Relaxed structures: amorphous Hf0.5Si0.5O1.45N0.36 on GaN

The learned potential PET-MAD made the insulator by melting and quenching. DFT then relaxed each cell, the stacks only partly.

A periodic stack with two interfaces, and hydrogen caps where the channel is cut (Ga120H18Hf20N136O65Si20), relaxed in r2SCAN:
379
Lattice="9.5674 5.5237 0 -9.5674 5.5237 0 0 0 46.4155" pbc="T T T"
Ga 4.813 2.778 0.001
Ga -3.111 5.517 -0.001
Ga 1.651 2.76 0.116
Ga -6.306 5.524 0.085
Ga 3.218 5.525 0.086
Ga 1.644 8.317 0.118
Ga -1.541 2.737 0.171
N -4.705 4.583 0.618
N 0.04 7.317 0.581
N 6.417 7.327 0.638
N -3.14 7.374 0.582
N 3.257 7.392 0.646
N -1.573 10.113 0.566
N 0.056 1.793 0.655
N -7.941 4.63 0.697
N -1.528 4.582 0.71
N 1.609 4.606 0.664
N 4.816 4.613 0.703
N -6.318 7.379 0.7
Ga 0.01 1.828 2.611
Ga -7.972 4.613 2.62
Ga -4.768 4.593 2.576
Ga -1.583 4.608 2.623
Ga 1.589 4.611 2.607
Ga 4.791 4.603 2.616
Ga -6.364 7.37 2.62
Ga -3.181 7.37 2.557
Ga -0.002 7.352 2.563
Ga 3.206 7.372 2.591
Ga 6.37 7.356 2.589
Ga -1.594 10.125 2.554
N 0 0 3.237
N -4.784 2.762 3.237
N -1.595 2.762 3.237
N 1.595 2.762 3.237
N 4.784 2.762 3.237
N -6.378 5.524 3.237
N -3.189 5.524 3.237
N 0 5.524 3.237
N 3.189 5.524 3.237
N 6.378 5.524 3.237
N -1.595 8.286 3.237
N 1.595 8.286 3.237
Ga 0 0 5.194
Ga -4.784 2.762 5.194
Ga -1.595 2.762 5.194
Ga 1.595 2.762 5.194
Ga 4.784 2.762 5.194
Ga -6.378 5.524 5.194
Ga -3.189 5.524 5.194
Ga 0 5.524 5.194
Ga 3.189 5.524 5.194
Ga 6.378 5.524 5.194
Ga -1.595 8.286 5.194
Ga 1.595 8.286 5.194
N -3.189 1.841 5.834
N 0 1.841 5.834
N 3.189 1.841 5.834
N -7.973 4.603 5.834
N -4.784 4.603 5.834
N -1.595 4.603 5.834
N 1.595 4.603 5.834
N 4.784 4.603 5.834
N 7.973 4.603 5.834
N -3.189 7.365 5.834
N 0 7.365 5.834
N 3.189 7.365 5.834
Ga -3.189 1.841 7.792
Ga 0 1.841 7.792
Ga 3.189 1.841 7.792
Ga -7.973 4.603 7.792
Ga -4.784 4.603 7.792
Ga -1.595 4.603 7.792
Ga 1.595 4.603 7.792
Ga 4.784 4.603 7.792
Ga 7.973 4.603 7.792
Ga -3.189 7.365 7.792
Ga 0 7.365 7.792
Ga 3.189 7.365 7.792
N 0 0 8.432
N -4.784 2.762 8.432
N -1.595 2.762 8.432
N 1.595 2.762 8.432
N 4.784 2.762 8.432
N -6.378 5.524 8.432
N -3.189 5.524 8.432
N 0 5.524 8.432
N 3.189 5.524 8.432
N 6.378 5.524 8.432
N -1.595 8.286 8.432
N 1.595 8.286 8.432
Ga 0 0 10.389
Ga -4.784 2.762 10.389
Ga -1.595 2.762 10.389
Ga 1.595 2.762 10.389
Ga 4.784 2.762 10.389
Ga -6.378 5.524 10.389
Ga -3.189 5.524 10.389
Ga 0 5.524 10.389
Ga 3.189 5.524 10.389
Ga 6.378 5.524 10.389
Ga -1.595 8.286 10.389
Ga 1.595 8.286 10.389
N -3.189 1.841 11.029
N 0 1.841 11.029
N 3.189 1.841 11.029
N -7.973 4.603 11.029
N -4.784 4.603 11.029
N -1.595 4.603 11.029
N 1.595 4.603 11.029
N 4.784 4.603 11.029
N 7.973 4.603 11.029
N -3.189 7.365 11.029
N 0 7.365 11.029
N 3.189 7.365 11.029
H -3.189 1.841 12.049
H 0 1.841 12.049
H 3.189 1.841 12.049
H -7.973 4.603 12.049
H -1.595 4.603 12.049
H 4.784 4.603 12.049
H -3.189 7.365 12.049
H 0 7.365 12.049
H 3.189 7.365 12.049
H -3.189 1.841 16.009
H 0 1.841 16.009
H 3.189 1.841 16.009
H -7.973 4.603 16.009
H -1.595 4.603 16.009
H 4.784 4.603 16.009
H -3.189 7.365 16.009
H 0 7.365 16.009
H 3.189 7.365 16.009
N -3.189 1.841 17.029
N 0 1.841 17.029
N 3.189 1.841 17.029
N -7.973 4.603 17.029
N -4.784 4.603 17.029
N -1.595 4.603 17.029
N 1.595 4.603 17.029
N 4.784 4.603 17.029
N 7.973 4.603 17.029
N -3.189 7.365 17.029
N 0 7.365 17.029
N 3.189 7.365 17.029
Ga 0 0 17.669
Ga -4.784 2.762 17.669
Ga -1.595 2.762 17.669
Ga 1.595 2.762 17.669
Ga 4.784 2.762 17.669
Ga -6.378 5.524 17.669
Ga -3.189 5.524 17.669
Ga 0 5.524 17.669
Ga 3.189 5.524 17.669
Ga 6.378 5.524 17.669
Ga -1.595 8.286 17.669
Ga 1.595 8.286 17.669
N 0 0 19.626
N -4.784 2.762 19.626
N -1.595 2.762 19.626
N 1.595 2.762 19.626
N 4.784 2.762 19.626
N -6.378 5.524 19.626
N -3.189 5.524 19.626
N 0 5.524 19.626
N 3.189 5.524 19.626
N 6.378 5.524 19.626
N -1.595 8.286 19.626
N 1.595 8.286 19.626
Ga -3.189 1.841 20.266
Ga 0 1.841 20.266
Ga 3.189 1.841 20.266
Ga -7.973 4.603 20.266
Ga -4.784 4.603 20.266
Ga -1.595 4.603 20.266
Ga 1.595 4.603 20.266
Ga 4.784 4.603 20.266
Ga 7.973 4.603 20.266
Ga -3.189 7.365 20.266
Ga 0 7.365 20.266
Ga 3.189 7.365 20.266
N -3.189 1.841 22.223
N 0 1.841 22.223
N 3.189 1.841 22.223
N -7.973 4.603 22.223
N -4.784 4.603 22.223
N -1.595 4.603 22.223
N 1.595 4.603 22.223
N 4.784 4.603 22.223
N 7.973 4.603 22.223
N -3.189 7.365 22.223
N 0 7.365 22.223
N 3.189 7.365 22.223
Ga 0 0 22.863
Ga -4.784 2.762 22.863
Ga -1.595 2.762 22.863
Ga 1.595 2.762 22.863
Ga 4.784 2.762 22.863
Ga -6.378 5.524 22.863
Ga -3.189 5.524 22.863
Ga 0 5.524 22.863
Ga 3.189 5.524 22.863
Ga 6.378 5.524 22.863
Ga -1.595 8.286 22.863
Ga 1.595 8.286 22.863
N 0 0 24.82
N -4.784 2.762 24.82
N -1.595 2.762 24.82
N 1.595 2.762 24.82
N 4.784 2.762 24.82
N -6.378 5.524 24.82
N -3.189 5.524 24.82
N 0 5.524 24.82
N 3.189 5.524 24.82
N 6.378 5.524 24.82
N -1.595 8.286 24.82
N 1.595 8.286 24.82
Ga 3.162 1.832 25.443
Ga -3.198 1.856 25.415
Ga 4.773 4.615 25.409
Ga -3.18 7.364 25.429
Ga -0.004 1.834 25.481
Ga -4.796 4.613 25.47
Ga -1.602 4.612 25.511
Ga 1.595 4.601 25.473
Ga 7.963 4.603 25.458
Ga 0.011 7.36 25.486
Ga 3.186 7.363 25.479
Ga 1.595 10.121 25.513
N -3.247 1.903 27.316
N 4.742 4.624 27.319
N -3.202 7.394 27.348
N 3.089 1.85 27.377
N 1.567 4.589 27.413
N 7.886 4.616 27.428
N -4.863 4.655 27.405
N -0.001 7.348 27.429
N 3.173 7.358 27.416
N -0.049 1.801 27.468
N -1.65 4.629 27.522
N 1.545 10.122 27.509
Ga 4.732 2.781 27.799
Ga 6.279 5.597 27.92
Ga -1.661 2.747 28.045
Ga -4.84 2.818 27.992
Ga -1.614 8.262 28.034
Ga 1.525 2.784 28.075
Ga -0.004 5.526 28.109
Ga 3.179 5.513 28.083
Ga -3.286 5.586 28.096
Ga -0.098 10.978 28.065
Ga -6.429 5.574 28.156
Ga 1.586 8.25 28.17
O 4.448 2.83 29.616
O 5.754 5.998 29.671
O -1.925 2.324 29.815
O -3.752 6.06 29.787
O -1.316 8.272 29.811
O -4.539 3.041 29.861
O 0.387 5.323 29.904
O 3.272 5.339 29.888
O 1.912 8.125 29.944
O 0.987 2.7 30.022
N -6.427 5.919 30.084
O -0.233 10.657 30.102
Si 6.173 7.445 30.36
Si -4.946 6.921 30.469
Si -1.233 9.427 30.91
Hf 1.129 0.826 30.97
Si 0.494 4.082 30.953
Hf 4.931 4.328 31.02
Hf 2.146 6.561 31.238
O 6.879 4.453 31.268
Hf -5.793 4.224 31.446
O -0.891 3.925 31.775
O 1.731 4.367 31.927
N 6.187 7.329 32.043
N -4.644 7.667 31.974
N 3.406 7.949 32.15
O -4.263 5.06 32.287
O -0.546 9.051 32.322
O 0.543 6.762 32.369
N 4.053 5.383 32.488
O -7.306 5.524 32.545
N 0.132 1.404 32.649
O -2.106 6.91 32.597
Si 4.627 6.961 32.767
Hf -1.607 2.498 32.859
Si -3.672 6.53 32.901
Si -0.668 7.556 33.074
Si 1.476 1.008 33.678
Hf 2.806 4.266 33.854
O 2.338 2.32 34.02
O 4.673 7.223 34.331
O -3.677 6.195 34.501
O -2.519 2.875 34.612
O 1.468 5.409 34.64
N -0.513 7.566 34.799
O -8.578 5.774 34.997
O 4.086 4.602 35.288
Si -3.906 2.369 35.356
Si 0.24 6.132 35.411
O -0.918 4.959 35.456
Hf -2.833 5.019 35.887
O -4.507 3.71 36.026
O 6.593 3.82 36.363
O 5.763 6.714 36.496
Si 0.555 0.421 36.554
Hf -1.302 8.481 36.634
O -0.542 1.636 36.733
O -0.144 10.054 36.911
Hf 4.999 4.776 36.969
N 0.789 6.484 37.02
O -2.542 6.509 37.21
O -2.573 3.391 37.388
O -7.688 6.388 37.388
O 3.153 3.78 37.631
O 3.12 8.048 37.688
Si -1.229 2.625 37.834
Si 1.687 7.439 38.089
Hf 1.465 4.716 38.196
Hf 5.071 7.854 38.165
O -0.219 3.772 38.302
Hf 3.066 1.875 38.574
O -4.518 7.463 38.594
Si -2.931 7.086 38.719
N -1.838 8.359 38.824
N 4.933 5.926 38.881
O 0.766 8.54 38.979
O -1.751 1.734 39.09
N 1.917 6.255 39.401
O 1.842 3.119 39.697
Si -0.643 9.02 39.764
O -4.047 3.204 39.894
O -2.751 5.999 39.905
O 8.775 5.082 40.044
O -6.802 6.236 40.133
O 2.789 9.156 40.322
Si -1.429 0.986 40.484
Hf 1.747 7.601 40.846
Hf 4.902 5.885 40.906
Si 1.072 2.862 41.092
Hf -3.446 4.598 41.062
Si -6.608 4.994 41.111
O -0.167 1.829 41.158
O -0.201 8.489 41.291
N 6.806 6.423 41.57
O 0.788 4.331 41.746
O -5.167 5.125 41.842
O 3.697 7.261 41.777
O 2.133 2.342 42.254
O -7.788 4.894 42.31
N 4.135 4.568 42.362
N -2.221 3.842 42.539
O 1.315 7.181 42.795
Hf 2.01 4.22 43.312
Hf -2.887 2.005 43.382
Hf 0.304 8.931 43.369
Hf -7.705 6.403 43.702
Hf 3.233 7.39 43.73
Si 4.747 4.628 43.946
Si -1.538 4.415 43.981
O 0.01 4.945 44.425
N 5.009 8.099 44.387
O -9.3 5.415 44.482
O 6.119 5.491 44.462
O -1.102 8.389 44.511
O 4.812 3.166 44.636
N 3.272 5.492 44.603
O 1.677 2.73 44.675
O -1.532 2.831 44.716
O -2.547 5.45 44.692
O -6.258 5.786 44.712
O 1.873 8.586 44.708
Ga -4.69 2.765 46.284
Ga 0.025 5.459 46.341
Ga -1.543 8.261 46.288
Ga 6.372 5.495 46.388
Ga 0.041 11.01 46.38

A periodic stack with two interfaces, and hydrogen caps where the channel is cut (Ga120H18Hf20N136O65Si20), relaxed in r2SCAN:
379
Lattice="9.5674 5.5237 0 -9.5674 5.5237 0 0 0 45.9563" pbc="T T T"
Ga 3.194 5.534 0.04
Ga -3.149 5.554 0.05
Ga -1.648 2.77 0.055
Ga 1.615 2.775 0.139
Ga -6.321 5.527 0.056
Ga 0.059 5.511 0.078
N -0.03 1.846 0.595
N -7.948 4.628 0.645
N -4.728 4.569 0.603
N 4.825 4.589 0.554
N 7.994 4.634 0.628
N -3.181 7.398 0.635
N 0.01 7.382 0.554
N 6.361 7.351 0.648
N -1.556 4.603 0.654
N -6.366 7.353 0.69
N 3.193 7.361 0.718
N 1.61 4.617 0.754
Ga 4.792 4.597 2.547
Ga -0.007 1.838 2.587
Ga -7.969 4.604 2.587
Ga -4.776 4.59 2.578
Ga -1.589 4.603 2.611
Ga 7.972 4.61 2.584
Ga -6.366 7.364 2.612
Ga -3.193 7.377 2.576
Ga 0.004 7.374 2.561
Ga 3.19 7.367 2.612
Ga 6.366 7.36 2.591
Ga 1.6 4.611 2.651
N 0 0 3.237
N -4.784 2.762 3.237
N -1.595 2.762 3.237
N 1.595 2.762 3.237
N 4.784 2.762 3.237
N -6.378 5.524 3.237
N -3.189 5.524 3.237
N 0 5.524 3.237
N 3.189 5.524 3.237
N 6.378 5.524 3.237
N -1.595 8.286 3.237
N 1.595 8.286 3.237
Ga 0 0 5.194
Ga -4.784 2.762 5.194
Ga -1.595 2.762 5.194
Ga 1.595 2.762 5.194
Ga 4.784 2.762 5.194
Ga -6.378 5.524 5.194
Ga -3.189 5.524 5.194
Ga 0 5.524 5.194
Ga 3.189 5.524 5.194
Ga 6.378 5.524 5.194
Ga -1.595 8.286 5.194
Ga 1.595 8.286 5.194
N -3.189 1.841 5.835
N 0 1.841 5.835
N 3.189 1.841 5.835
N -7.973 4.603 5.835
N -4.784 4.603 5.835
N -1.595 4.603 5.835
N 1.595 4.603 5.835
N 4.784 4.603 5.835
N 7.973 4.603 5.835
N -3.189 7.365 5.835
N 0 7.365 5.835
N 3.189 7.365 5.835
Ga -3.189 1.841 7.792
Ga 0 1.841 7.792
Ga 3.189 1.841 7.792
Ga -7.973 4.603 7.792
Ga -4.784 4.603 7.792
Ga -1.595 4.603 7.792
Ga 1.595 4.603 7.792
Ga 4.784 4.603 7.792
Ga 7.973 4.603 7.792
Ga -3.189 7.365 7.792
Ga 0 7.365 7.792
Ga 3.189 7.365 7.792
N 0 0 8.432
N -4.784 2.762 8.432
N -1.595 2.762 8.432
N 1.595 2.762 8.432
N 4.784 2.762 8.432
N -6.378 5.524 8.432
N -3.189 5.524 8.432
N 0 5.524 8.432
N 3.189 5.524 8.432
N 6.378 5.524 8.432
N -1.595 8.286 8.432
N 1.595 8.286 8.432
Ga 0 0 10.389
Ga -4.784 2.762 10.389
Ga -1.595 2.762 10.389
Ga 1.595 2.762 10.389
Ga 4.784 2.762 10.389
Ga -6.378 5.524 10.389
Ga -3.189 5.524 10.389
Ga 0 5.524 10.389
Ga 3.189 5.524 10.389
Ga 6.378 5.524 10.389
Ga -1.595 8.286 10.389
Ga 1.595 8.286 10.389
N -3.189 1.841 11.029
N 0 1.841 11.029
N 3.189 1.841 11.029
N -7.973 4.603 11.029
N -4.784 4.603 11.029
N -1.595 4.603 11.029
N 1.595 4.603 11.029
N 4.784 4.603 11.029
N 7.973 4.603 11.029
N -3.189 7.365 11.029
N 0 7.365 11.029
N 3.189 7.365 11.029
H -3.189 1.841 12.049
H 0 1.841 12.049
H 3.189 1.841 12.049
H -7.973 4.603 12.049
H -1.595 4.603 12.049
H 4.784 4.603 12.049
H -3.189 7.365 12.049
H 0 7.365 12.049
H 3.189 7.365 12.049
H -3.189 1.841 16.009
H 0 1.841 16.009
H 3.189 1.841 16.009
H -7.973 4.603 16.009
H -1.595 4.603 16.009
H 4.784 4.603 16.009
H -3.189 7.365 16.009
H 0 7.365 16.009
H 3.189 7.365 16.009
N -3.189 1.841 17.029
N 0 1.841 17.029
N 3.189 1.841 17.029
N -7.973 4.603 17.029
N -4.784 4.603 17.029
N -1.595 4.603 17.029
N 1.595 4.603 17.029
N 4.784 4.603 17.029
N 7.973 4.603 17.029
N -3.189 7.365 17.029
N 0 7.365 17.029
N 3.189 7.365 17.029
Ga 0 0 17.669
Ga -4.784 2.762 17.669
Ga -1.595 2.762 17.669
Ga 1.595 2.762 17.669
Ga 4.784 2.762 17.669
Ga -6.378 5.524 17.669
Ga -3.189 5.524 17.669
Ga 0 5.524 17.669
Ga 3.189 5.524 17.669
Ga 6.378 5.524 17.669
Ga -1.595 8.286 17.669
Ga 1.595 8.286 17.669
N 0 0 19.626
N -4.784 2.762 19.626
N -1.595 2.762 19.626
N 1.595 2.762 19.626
N 4.784 2.762 19.626
N -6.378 5.524 19.626
N -3.189 5.524 19.626
N 0 5.524 19.626
N 3.189 5.524 19.626
N 6.378 5.524 19.626
N -1.595 8.286 19.626
N 1.595 8.286 19.626
Ga -3.189 1.841 20.266
Ga 0 1.841 20.266
Ga 3.189 1.841 20.266
Ga -7.973 4.603 20.266
Ga -4.784 4.603 20.266
Ga -1.595 4.603 20.266
Ga 1.595 4.603 20.266
Ga 4.784 4.603 20.266
Ga 7.973 4.603 20.266
Ga -3.189 7.365 20.266
Ga 0 7.365 20.266
Ga 3.189 7.365 20.266
N -3.189 1.841 22.223
N 0 1.841 22.223
N 3.189 1.841 22.223
N -7.973 4.603 22.223
N -4.784 4.603 22.223
N -1.595 4.603 22.223
N 1.595 4.603 22.223
N 4.784 4.603 22.223
N 7.973 4.603 22.223
N -3.189 7.365 22.223
N 0 7.365 22.223
N 3.189 7.365 22.223
Ga 0 0 22.863
Ga -4.784 2.762 22.863
Ga -1.595 2.762 22.863
Ga 1.595 2.762 22.863
Ga 4.784 2.762 22.863
Ga -6.378 5.524 22.863
Ga -3.189 5.524 22.863
Ga 0 5.524 22.863
Ga 3.189 5.524 22.863
Ga 6.378 5.524 22.863
Ga -1.595 8.286 22.863
Ga 1.595 8.286 22.863
N 0 0 24.82
N -4.784 2.762 24.82
N -1.595 2.762 24.82
N 1.595 2.762 24.82
N 4.784 2.762 24.82
N -6.378 5.524 24.82
N -3.189 5.524 24.82
N 0 5.524 24.82
N 3.189 5.524 24.82
N 6.378 5.524 24.82
N -1.595 8.286 24.82
N 1.595 8.286 24.82
Ga -4.796 4.599 25.446
Ga 4.762 4.589 25.445
Ga 3.183 7.372 25.44
Ga -1.579 10.12 25.425
Ga 3.183 1.849 25.473
Ga -3.183 1.875 25.478
Ga 0.002 1.854 25.528
Ga -1.583 4.601 25.515
Ga 1.581 4.603 25.461
Ga 0.004 7.342 25.472
Ga -3.193 7.365 25.465
Ga 1.594 10.124 25.461
N 3.189 1.856 27.407
N -4.845 4.569 27.374
N 1.568 4.616 27.355
N 4.765 4.589 27.434
N 7.964 4.597 27.397
N -0.016 7.317 27.408
N -3.198 7.362 27.416
N 3.16 7.391 27.351
N 1.568 10.12 27.405
N -3.198 1.867 27.506
N 0 1.856 27.507
N -1.611 4.591 27.466
Ga 6.363 5.525 27.756
Ga -6.413 5.536 27.994
Ga -3.244 5.484 27.977
Ga 3.14 5.559 28.01
Ga -1.592 8.251 27.99
Ga 1.567 8.259 28.017
Ga 0 0.01 28.067
Ga 1.619 2.828 28.124
Ga -4.789 8.266 28.114
Ga 4.71 8.273 28.067
Ga 0.003 5.483 28.194
Ga -1.579 2.795 28.316
O -3.649 5.447 29.747
N 2.972 5.774 29.819
O -6.486 5.702 29.866
O -1.439 8.321 29.869
O 1.263 8.331 29.86
O 4.347 8.318 29.914
O -0.129 10.711 29.892
N 2.008 3.12 29.959
O -4.652 8.09 29.95
N 0.193 5.19 30.067
N -1.488 2.877 30.181
Si -0.061 9.132 30.432
Si 1.795 4.74 30.497
Hf -6.419 7.326 30.948
Si -1.024 4.383 31.023
Hf -4.94 4.56 31.032
Hf -3.079 7.175 31.116
Hf 3.129 7.244 31.201
O -1.937 5.631 31.566
Hf -0.628 1.677 31.711
O -4.828 6.427 31.936
O 2.751 9.24 31.875
O 2.172 5.113 32.1
N -0.014 9.169 32.113
O 1.483 1.424 32.209
O -0.486 3.56 32.344
O 7.798 5.66 32.314
O -2.697 8.665 32.296
O -4.005 3.569 32.379
Si -1.542 9.653 32.843
N 4.141 6.865 32.981
Si 1.491 9.276 32.97
Si -4.489 2.64 33.618
Hf 3.228 5.232 33.838
Si 1.315 1.075 33.855
O 4.118 3.437 33.932
O -0.247 1.485 34.044
O 1.643 8.027 33.992
N -7.938 5.006 34.062
O -3.154 2.088 34.308
O -1.474 9.452 34.441
O -5.218 3.673 34.694
O -5.007 6.38 34.729
O 2.17 2.063 34.794
Si 3.786 2.25 35.002
O 1.684 5.53 35.128
Hf -1.675 1.842 35.466
Si -5.049 5.025 35.654
O -1.025 6.998 35.738
Hf 1.861 9.147 35.711
Si -1.289 8.609 35.853
O 4.058 5.367 35.995
N -1.359 3.551 36.402
Hf -0.243 5.269 36.38
O -6.439 4.983 36.498
Si 2.583 5.905 36.525
O 0.06 9.269 36.481
O 3.978 2.611 36.575
O -3.773 5.002 36.613
O -2.652 8.952 36.682
O 6.923 6.337 36.816
N 2.739 7.561 36.819
Hf 5.81 4.879 37.374
O 1.504 5.187 37.524
Hf -2.794 3.972 38.009
O -1.171 5.417 38.149
O -4.656 3.08 38.328
Si 3.397 8.139 38.251
Hf 3.574 2.624 38.49
O 3.936 4.555 38.552
O 2.26 9.324 38.822
O 6.443 4.901 39.294
O -2.08 2.581 39.434
O -5.747 5.97 39.372
O 2.98 7.068 39.433
O -0.425 8.138 39.618
O 2.088 3.233 39.725
O -3.152 5.451 39.687
O -8.282 6.199 39.714
N -4.275 7.991 39.656
Si -7.098 5.137 39.774
Hf -1.109 6.377 39.862
Si -4.366 6.385 40.249
Hf 2.753 5.183 40.305
Si 5.727 3.968 40.394
O 0.761 6.033 40.408
Hf 1.367 8.047 40.507
Si -1.902 2.132 40.931
Hf 1.053 2.181 41.109
O -6.96 4.261 41.164
O 4.48 4.695 41.155
O -0.983 0.841 41.413
O -0.879 3.308 41.602
O -2.777 9.121 41.666
O -3.231 2.075 41.876
O -1.667 6.246 41.881
N -4.561 6.366 41.917
O 2.665 6.998 41.906
O 1.727 4.161 42.009
O 0.249 9.263 41.96
N -7.314 6.771 42.314
Hf -1.32 10.219 42.688
Hf -7.766 4.67 43.043
Hf -1.418 4.666 43.037
Hf -3.097 7.448 43.003
Si -5.787 6.792 43.066
Si 3.086 7.198 43.476
Si 6.234 7.389 43.485
Si 1.781 4.47 43.588
O 6.815 5.901 43.981
N 4.693 7.704 44.035
N -4.84 7.891 43.992
O -2.193 2.956 44.127
O 0.199 5.087 44.088
N 2.084 8.451 44.093
O -1.795 8.674 44.089
O 0.122 10.865 44.072
O -6.154 5.517 44.151
N 2.843 5.633 44.161
O -2.666 5.751 44.212
O 1.752 3.05 44.325
Ga -4.821 8.257 45.825
Ga -9.537 5.522 45.942
Ga 6.415 5.535 45.902
Ga 4.732 8.233 45.886
Ga -1.596 8.33 45.927
Ga 1.661 8.304 45.897
